Relaxed structures from a DFT study of Rh on Si's site at the Frank partial of interstitial type in Si (Fd-3m)

They can include metastable forms and reference structures, such as a clean host or a free molecule. Learned potentials proposed many of the starting structures, and made any amorphous part.

The defect in the dipole's cell (RhSi623, net moment 1 μB), relaxed in r2SCAN:
624
Lattice="20.0514 -20.3168 -0.0005 20.2121 20.3168 -0.0013 0 0 15.3992" pbc="T T T"
Si 25.357 -12.394 0.019
Si 18.65 -9.758 0.022
Si 14.119 -9.166 0.011
Si 20.899 -9.01 0.037
Si 14.136 -6.773 0.046
Si 30.026 6.48 0.001
Si 25.572 6.781 0.037
Si 18.798 9.022 0.035
Si 25.585 9.174 0.002
Si 21.047 9.771 0.015
Si 14.332 12.4 0.018
Si 16.606 12.975 -0.001
Si 25.373 -10.05 0.051
Si 27.657 -9.522 0.092
Si 27.654 -7.14 0.099
Si 20.925 -6.659 0.072
Si 29.917 -6.563 0.104
Si 23.204 -5.971 0.086
Si 16.371 -5.898 0.066
Si 29.94 -4.169 0.121
Si 23.249 -3.596 0.119
Si 16.385 -3.517 0.113
Si 25.534 -2.886 0.131
Si 11.799 -2.813 0.121
Si 18.665 -2.737 0.118
Si 21.046 2.75 0.115
Si 27.913 2.812 0.082
Si 23.328 3.528 0.102
Si 16.455 3.603 0.13
Si 23.336 5.909 0.058
Si 16.497 5.979 0.092
Si 9.776 6.56 0.125
Si 18.776 6.67 0.071
Si 12.041 7.142 0.11
Si 12.037 9.524 0.09
Si 14.321 10.056 0.053
Si 25.491 -0.467 0.205
Si 18.719 -0.365 0.18
Si 20.997 0.378 0.173
Si 14.167 2.894 0.161
Si 9.757 4.163 0.174
Si 27.738 0.324 0.275
Si 14.176 0.473 0.274
Si 11.913 -0.295 0.426
Si 8.293 -1.339 1.477
Rh 30.879 1.287 1.469
Si 6.004 -1.137 1.605
Si 33.594 -1.009 1.725
Si 5.94 1.124 1.662
Si 33.214 1.272 1.695
Si 3.828 1.954 1.749
Si 22.076 18.349 1.742
Si 19.717 -19.145 1.764
Si 6.384 -4.771 1.844
Si 8.501 -3.635 1.843
Si 35.729 -1.872 1.778
Si 37.778 1.981 1.751
Si 22.123 16.007 1.84
Si 19.929 19.162 1.765
Si 24.115 -16.063 1.876
Si 17.561 -15.993 1.853
Si 19.756 -15.2 1.866
Si 26.441 -13.254 1.942
Si 13.095 -13.179 1.889
Si 19.758 -12.867 1.905
Si 15.277 -12.217 1.902
Si 21.994 -12.137 1.922
Si 15.281 -9.863 1.934
Si 10.813 -9.575 1.899
Si 10.858 -7.195 1.892
Si 33.317 -4.735 1.898
Si 35.592 -4.194 1.876
Si 31.349 3.542 1.91
Si 6.36 4.737 1.9
Si 33.356 4.822 1.871
Si 28.855 7.194 1.897
Si 22.197 9.03 1.942
Si 28.898 9.579 1.894
Si 24.426 9.886 1.923
Si 17.701 12.159 1.918
Si 24.431 12.244 1.888
Si 19.935 12.887 1.898
Si 26.615 13.219 1.869
Si 13.246 13.257 1.943
Si 19.927 15.219 1.859
Si 28.739 -10.442 2.02
Si 22.021 -9.798 1.958
Si 24.3 -9.166 1.977
Si 17.509 -9.011 1.95
Si 30.995 -7.493 2.019
Si 24.332 -6.795 2.005
Si 17.525 -6.65 1.987
Si 26.619 -6.163 2.023
Si 12.979 -6.03 1.974
Si 19.788 -5.877 2.001
Si 26.688 -3.736 2.042
Si 12.969 -3.594 2.035
Si 19.822 -3.514 2.038
Si 28.984 -3.052 2.048
Si 22.112 -2.785 2.048
Si 15.23 -2.735 2.045
Si 24.494 2.745 2.029
Si 19.891 3.529 2.036
Si 26.762 3.598 2.012
Si 19.92 5.894 1.998
Si 26.733 6.036 1.962
Si 13.108 6.207 2.039
Si 22.184 6.668 1.979
Si 15.389 6.826 2.013
Si 8.693 7.495 2.035
Si 15.409 9.189 1.979
Si 17.683 9.822 1.956
Si 10.953 10.444 2.018
Si 29.031 -0.526 2.15
Si 22.149 -0.409 2.103
Si 24.424 0.348 2.139
Si 17.576 0.422 2.113
Si 17.601 2.798 2.057
Si 10.791 3.155 2.133
Si 13.071 3.8 2.076
Si 15.307 -0.34 2.171
Si 10.872 0.718 2.427
Si 8.818 -0.068 3.339
Si 31.004 0.21 3.455
Si 34.558 1.943 3.515
Si 5.025 -1.929 3.553
Si 36.731 1.185 3.644
Si 7.141 1.595 3.583
Si 20.736 -18.342 3.692
Si 32.512 -1.6 3.692
Si 2.869 -1.159 3.658
Si 36.818 -1.127 3.677
Si 2.825 1.154 3.673
Si 18.904 18.362 3.687
Si 20.83 -16 3.786
Si 23.047 -15.263 3.803
Si 16.483 -15.221 3.79
Si 16.439 -12.899 3.822
Si 23.08 -12.948 3.843
Si 18.651 -12.092 3.834
Si 11.958 -10.224 3.829
Si 9.708 -6.541 3.807
Si 5.178 -4.218 3.76
Si 9.725 -4.15 3.791
Si 32.247 -3.891 3.834
Si 7.442 3.879 3.821
Si 30.034 4.152 3.79
Si 34.536 4.234 3.787
Si 30.01 6.548 3.809
Si 32.131 7.73 3.813
Si 25.585 9.175 3.849
Si 27.747 10.241 3.818
Si 21.049 12.112 3.825
Si 27.787 12.608 3.798
Si 23.262 12.919 3.809
Si 16.608 12.972 3.835
Si 23.221 15.241 3.77
Si 16.629 15.291 3.789
Si 18.848 16.018 3.778
Si 25.359 -12.39 3.867
Si 25.377 -10.045 3.9
Si 18.657 -9.751 3.871
Si 27.66 -9.514 3.939
Si 14.121 -9.159 3.861
Si 20.907 -9.002 3.886
Si 27.657 -7.129 3.946
Si 14.137 -6.768 3.896
Si 20.935 -6.65 3.92
Si 29.915 -6.536 3.946
Si 23.217 -5.96 3.934
Si 16.373 -5.895 3.916
Si 27.955 2.836 3.943
Si 23.332 3.528 3.946
Si 23.337 5.909 3.905
Si 16.497 5.979 3.941
Si 18.776 6.67 3.92
Si 25.573 6.781 3.882
Si 18.798 9.022 3.883
Si 12.037 9.525 3.94
Si 21.047 9.771 3.864
Si 14.322 10.055 3.902
Si 14.334 12.398 3.866
Si 29.933 -4.128 3.969
Si 23.271 -3.583 3.963
Si 16.387 -3.515 3.963
Si 25.567 -2.876 3.978
Si 11.798 -2.812 3.97
Si 18.668 -2.736 3.967
Si 18.722 -0.364 4.027
Si 21.003 0.378 4.018
Si 21.05 2.75 3.961
Si 14.167 2.894 4.01
Si 16.455 3.603 3.979
Si 9.755 4.163 4.023
Si 9.776 6.56 3.975
Si 12.04 7.143 3.96
Si 25.625 -0.46 4.059
Si 27.939 0.323 4.142
Si 14.174 0.473 4.123
Si 11.911 -0.295 4.276
Si 8.291 -1.339 5.327
Si 31.489 1.427 5.441
Si 6.003 -1.139 5.456
Si 5.937 1.123 5.513
Si 33.758 1.168 5.51
Si 19.706 -19.143 5.605
Si 35.86 -1.945 5.617
Si 33.763 -1.097 5.576
Si 3.826 1.954 5.599
Si 37.764 1.985 5.585
Si 22.069 18.351 5.59
Si 19.919 19.161 5.611
Si 24.115 -16.063 5.725
Si 17.568 -15.991 5.708
Si 19.761 -15.202 5.719
Si 13.096 -13.185 5.736
Si 10.857 -7.191 5.743
Si 6.384 -4.771 5.694
Si 35.629 -4.244 5.727
Si 8.501 -3.635 5.693
Si 31.221 3.707 5.733
Si 6.36 4.738 5.75
Si 33.337 4.812 5.714
Si 28.852 7.204 5.742
Si 28.895 9.587 5.742
Si 24.431 12.243 5.737
Si 19.936 12.886 5.747
Si 26.615 13.219 5.718
Si 19.928 15.218 5.706
Si 22.123 16.009 5.689
Si 26.442 -13.252 5.791
Si 19.758 -12.87 5.755
Si 15.277 -12.216 5.751
Si 21.992 -12.142 5.772
Si 15.282 -9.862 5.783
Si 22.016 -9.806 5.808
Si 10.811 -9.569 5.751
Si 24.291 -9.178 5.827
Si 17.51 -9.009 5.799
Si 17.527 -6.648 5.835
Si 12.979 -6.028 5.824
Si 19.792 -5.875 5.848
Si 33.338 -4.738 5.755
Si 19.921 5.894 5.846
Si 26.731 6.044 5.811
Si 22.184 6.667 5.827
Si 22.198 9.03 5.791
Si 15.41 9.189 5.828
Si 17.684 9.824 5.804
Si 24.427 9.885 5.771
Si 17.701 12.162 5.763
Si 13.253 13.255 5.792
Si 28.74 -10.437 5.868
Si 30.998 -7.48 5.862
Si 24.315 -6.814 5.857
Si 26.595 -6.196 5.877
Si 26.64 -3.787 5.903
Si 12.968 -3.592 5.885
Si 19.828 -3.511 5.884
Si 28.918 -3.142 5.945
Si 22.121 -2.782 5.891
Si 15.23 -2.734 5.894
Si 22.171 -0.406 5.934
Si 24.495 2.749 5.872
Si 17.602 2.798 5.905
Si 19.892 3.529 5.882
Si 26.756 3.608 5.855
Si 13.07 3.799 5.925
Si 13.108 6.206 5.888
Si 15.389 6.826 5.863
Si 8.694 7.498 5.884
Si 10.954 10.452 5.863
Si 15.308 -0.339 6.019
Si 17.577 0.422 5.959
Si 24.457 0.352 5.961
Si 10.79 3.155 5.983
Si 28.865 -0.701 6.21
Si 10.868 0.717 6.277
Si 8.812 -0.067 7.191
Si 30.884 0.067 7.206
Si 5.023 -1.93 7.402
Si 7.132 1.594 7.436
Si 20.726 -18.344 7.542
Si 32.555 -1.587 7.48
Si 2.866 -1.161 7.506
Si 36.845 -1.139 7.545
Si 2.816 1.154 7.522
Si 36.824 1.175 7.536
Si 34.683 1.958 7.469
Si 20.831 -16.003 7.638
Si 16.478 -15.217 7.637
Si 5.179 -4.221 7.611
Si 9.724 -4.149 7.642
Si 34.525 4.247 7.634
Si 27.786 12.609 7.649
Si 23.222 15.241 7.619
Si 18.859 16.012 7.632
Si 18.928 18.355 7.552
Si 23.048 -15.266 7.655
Si 23.078 -12.951 7.694
Si 16.439 -12.897 7.673
Si 25.358 -12.393 7.717
Si 18.65 -12.093 7.684
Si 11.959 -10.225 7.677
Si 18.655 -9.753 7.721
Si 14.12 -9.159 7.71
Si 20.903 -9.006 7.736
Si 14.137 -6.767 7.745
Si 9.706 -6.539 7.658
Si 32.254 -3.876 7.67
Si 7.441 3.878 7.671
Si 29.967 4.185 7.659
Si 29.991 6.57 7.669
Si 25.571 6.784 7.733
Si 32.128 7.729 7.66
Si 18.799 9.023 7.731
Si 25.584 9.177 7.7
Si 21.049 9.771 7.713
Si 27.745 10.243 7.67
Si 21.05 12.112 7.675
Si 14.336 12.396 7.718
Si 23.263 12.919 7.659
Si 16.614 12.958 7.692
Si 16.644 15.272 7.654
Si 25.374 -10.049 7.75
Si 27.658 -9.52 7.79
Si 27.656 -7.138 7.799
Si 20.928 -6.655 7.771
Si 29.92 -6.556 7.806
Si 23.207 -5.968 7.785
Si 16.373 -5.895 7.764
Si 29.941 -4.16 7.84
Si 23.253 -3.592 7.817
Si 16.388 -3.515 7.81
Si 25.54 -2.885 7.836
Si 11.798 -2.812 7.82
Si 18.669 -2.736 7.812
Si 21.049 2.751 7.808
Si 27.907 2.829 7.799
Si 23.33 3.528 7.793
Si 16.455 3.603 7.828
Si 23.336 5.91 7.754
Si 16.498 5.979 7.79
Si 9.775 6.559 7.824
Si 18.777 6.671 7.768
Si 12.039 7.142 7.808
Si 12.036 9.525 7.786
Si 14.322 10.053 7.752
Si 25.539 -0.462 7.936
Si 18.727 -0.364 7.869
Si 21.01 0.378 7.854
Si 14.167 2.894 7.859
Si 9.754 4.162 7.873
Si 14.174 0.473 7.971
Si 11.911 -0.296 8.124
Si 27.8 0.308 8.062
Si 8.285 -1.34 9.179
Si 31.382 1.354 9.188
Si 5.996 -1.139 9.308
Si 33.667 1.153 9.346
Si 33.733 -1.108 9.416
Si 5.925 1.123 9.366
Si 22.081 18.348 9.447
Si 19.736 -19.146 9.481
Si 6.384 -4.775 9.547
Si 8.499 -3.636 9.545
Si 35.841 -1.944 9.467
Si 3.809 1.951 9.456
Si 37.804 1.984 9.478
Si 31.196 3.651 9.549
Si 22.129 16.006 9.541
Si 19.935 19.159 9.474
Si 24.114 -16.068 9.577
Si 17.565 -15.99 9.556
Si 19.759 -15.202 9.568
Si 26.439 -13.256 9.642
Si 13.084 -13.201 9.582
Si 19.756 -12.871 9.606
Si 15.267 -12.226 9.599
Si 21.99 -12.145 9.622
Si 15.275 -9.87 9.632
Si 10.811 -9.571 9.6
Si 17.504 -9.016 9.649
Si 10.857 -7.193 9.593
Si 33.33 -4.736 9.598
Si 35.624 -4.245 9.575
Si 6.358 4.735 9.6
Si 33.311 4.791 9.56
Si 28.842 7.214 9.603
Si 22.197 9.031 9.642
Si 28.89 9.592 9.599
Si 24.427 9.887 9.624
Si 17.705 12.153 9.619
Si 24.431 12.244 9.589
Si 19.939 12.883 9.599
Si 26.618 13.213 9.575
Si 13.251 13.255 9.64
Si 19.935 15.214 9.56
Si 28.739 -10.445 9.718
Si 22.012 -9.81 9.658
Si 24.286 -9.184 9.677
Si 31 -7.499 9.717
Si 24.308 -6.821 9.707
Si 17.521 -6.654 9.685
Si 26.588 -6.206 9.726
Si 12.979 -6.029 9.673
Si 19.783 -5.881 9.698
Si 12.969 -3.593 9.734
Si 19.816 -3.517 9.735
Si 22.103 -2.788 9.744
Si 15.231 -2.735 9.743
Si 24.475 2.747 9.729
Si 19.891 3.531 9.731
Si 26.736 3.605 9.717
Si 19.92 5.895 9.696
Si 26.724 6.044 9.664
Si 13.108 6.207 9.737
Si 22.184 6.668 9.677
Si 15.39 6.823 9.712
Si 8.692 7.493 9.734
Si 15.411 9.186 9.677
Si 17.686 9.818 9.656
Si 10.954 10.439 9.715
Si 26.625 -3.799 9.752
Si 28.903 -3.159 9.795
Si 22.129 -0.411 9.793
Si 24.394 0.349 9.83
Si 17.577 0.422 9.803
Si 17.601 2.799 9.754
Si 10.791 3.154 9.832
Si 13.071 3.799 9.775
Si 15.308 -0.339 9.865
Si 28.825 -0.72 10.064
Si 10.872 0.716 10.126
Si 8.817 -0.067 11.037
Si 30.848 0.07 11.043
Si 5.021 -1.929 11.258
Si 32.522 -1.587 11.326
Si 7.139 1.594 11.279
Si 34.607 1.939 11.312
Si 20.718 -18.346 11.425
Si 2.864 -1.16 11.368
Si 36.83 -1.14 11.394
Si 2.811 1.153 11.391
Si 36.767 1.174 11.383
Si 18.916 18.357 11.402
Si 20.828 -16.004 11.489
Si 23.045 -15.268 11.504
Si 16.466 -15.226 11.483
Si 23.075 -12.954 11.544
Si 16.43 -12.905 11.521
Si 18.643 -12.099 11.534
Si 11.957 -10.231 11.526
Si 9.708 -6.543 11.51
Si 5.177 -4.219 11.462
Si 9.726 -4.151 11.492
Si 32.243 -3.878 11.517
Si 7.442 3.878 11.521
Si 29.973 4.155 11.496
Si 34.51 4.234 11.476
Si 29.997 6.547 11.512
Si 32.125 7.722 11.508
Si 27.752 10.23 11.535
Si 21.049 12.112 11.529
Si 27.79 12.6 11.508
Si 23.262 12.919 11.512
Si 16.614 12.959 11.541
Si 23.22 15.241 11.474
Si 16.643 15.273 11.501
Si 18.857 16.013 11.48
Si 25.355 -12.397 11.568
Si 25.37 -10.055 11.6
Si 18.649 -9.759 11.57
Si 27.655 -9.527 11.639
Si 14.118 -9.163 11.56
Si 20.897 -9.012 11.586
Si 27.65 -7.147 11.648
Si 14.135 -6.771 11.595
Si 20.921 -6.661 11.62
Si 23.198 -5.976 11.634
Si 16.371 -5.898 11.615
Si 27.9 2.815 11.649
Si 23.319 3.532 11.648
Si 23.334 5.912 11.607
Si 16.498 5.979 11.641
Si 18.777 6.67 11.621
Si 25.57 6.785 11.587
Si 18.798 9.023 11.586
Si 25.584 9.177 11.553
Si 12.038 9.521 11.638
Si 21.048 9.77 11.565
Si 14.323 10.05 11.599
Si 14.338 12.392 11.562
Si 29.915 -6.571 11.652
Si 29.929 -4.18 11.683
Si 23.239 -3.6 11.666
Si 16.384 -3.518 11.662
Si 25.523 -2.898 11.684
Si 11.8 -2.813 11.67
Si 18.663 -2.738 11.665
Si 18.709 -0.366 11.723
Si 20.982 0.379 11.71
Si 21.04 2.751 11.661
Si 14.168 2.894 11.709
Si 16.456 3.603 11.679
Si 9.755 4.161 11.723
Si 9.775 6.558 11.675
Si 12.04 7.14 11.659
Si 25.506 -0.475 11.779
Si 14.178 0.473 11.821
Si 27.76 0.284 11.905
Si 11.914 -0.296 11.974
Si 8.294 -1.339 13.026
Si 31.315 1.318 13.063
Si 6.006 -1.138 13.156
Si 5.944 1.124 13.214
Si 33.61 1.155 13.222
Si 19.672 -19.144 13.345
Si 35.823 -1.939 13.317
Si 33.712 -1.107 13.261
Si 3.834 1.954 13.303
Si 37.717 1.976 13.35
Si 22.061 18.352 13.302
Si 19.908 19.161 13.332
Si 24.116 -16.063 13.427
Si 17.554 -15.998 13.403
Si 19.75 -15.209 13.416
Si 13.082 -13.207 13.43
Si 15.264 -12.229 13.449
Si 10.857 -7.198 13.444
Si 6.384 -4.77 13.395
Si 33.336 -4.747 13.432
Si 35.623 -4.242 13.42
Si 8.502 -3.634 13.393
Si 31.204 3.624 13.388
Si 6.36 4.737 13.45
Si 33.31 4.784 13.407
Si 24.431 12.243 13.439
Si 26.614 13.22 13.422
Si 19.926 15.219 13.414
Si 22.121 16.01 13.393
Si 26.441 -13.254 13.492
Si 19.748 -12.877 13.455
Si 21.983 -12.151 13.472
Si 15.275 -9.872 13.482
Si 22.005 -9.817 13.508
Si 10.812 -9.58 13.452
Si 24.278 -9.194 13.527
Si 17.503 -9.017 13.499
Si 17.521 -6.655 13.536
Si 12.979 -6.032 13.524
Si 19.783 -5.882 13.55
Si 19.92 5.893 13.548
Si 26.729 6.04 13.514
Si 22.183 6.668 13.53
Si 28.872 7.162 13.473
Si 22.197 9.03 13.493
Si 15.41 9.19 13.529
Si 28.905 9.557 13.462
Si 17.683 9.825 13.509
Si 24.426 9.885 13.474
Si 17.699 12.163 13.475
Si 19.935 12.887 13.45
Si 13.252 13.248 13.483
Si 28.74 -10.442 13.569
Si 31 -7.498 13.567
Si 24.296 -6.835 13.556
Si 26.572 -6.226 13.576
Si 26.598 -3.83 13.598
Si 12.968 -3.595 13.585
Si 19.816 -3.518 13.586
Si 28.865 -3.203 13.626
Si 22.103 -2.788 13.596
Si 15.23 -2.736 13.595
Si 22.114 -0.411 13.64
Si 24.474 2.748 13.577
Si 17.6 2.798 13.607
Si 19.89 3.529 13.586
Si 26.736 3.609 13.56
Si 13.072 3.799 13.625
Si 13.108 6.206 13.588
Si 15.389 6.826 13.563
Si 8.693 7.495 13.584
Si 10.955 10.441 13.566
Si 15.307 -0.34 13.72
Si 17.576 0.422 13.661
Si 24.371 0.352 13.67
Si 10.792 3.155 13.682
Si 28.785 -0.785 13.849
Si 10.874 0.717 13.976
Si 8.821 -0.069 14.889
Si 30.766 -0.065 14.871
Si 5.027 -1.929 15.102
Si 7.146 1.595 15.132
Si 20.736 -18.343 15.247
Si 32.503 -1.624 15.165
Si 2.872 -1.159 15.209
Si 2.825 1.154 15.223
Si 34.469 1.931 15.236
Si 20.828 -16.001 15.336
Si 16.468 -15.23 15.332
Si 5.178 -4.218 15.31
Si 9.726 -4.151 15.341
Si 36.789 -1.133 15.258
Si 36.665 1.177 15.271
Si 34.511 4.234 15.324
Si 27.787 12.606 15.349
Si 23.221 15.241 15.32
Si 18.844 16.02 15.334
Si 18.884 18.364 15.262
Si 23.045 -15.264 15.354
Si 23.077 -12.95 15.393
Si 16.428 -12.907 15.37
Si 18.642 -12.099 15.384
Si 11.957 -10.239 15.377
Si 9.707 -6.542 15.357
Si 32.255 -3.908 15.351
Si 7.443 3.88 15.371
Si 30.049 4.033 15.391
Si 32.127 7.709 15.363
Si 27.747 10.239 15.372
Si 21.048 12.112 15.377
Si 23.261 12.919 15.36
Si 16.625 15.295 15.363
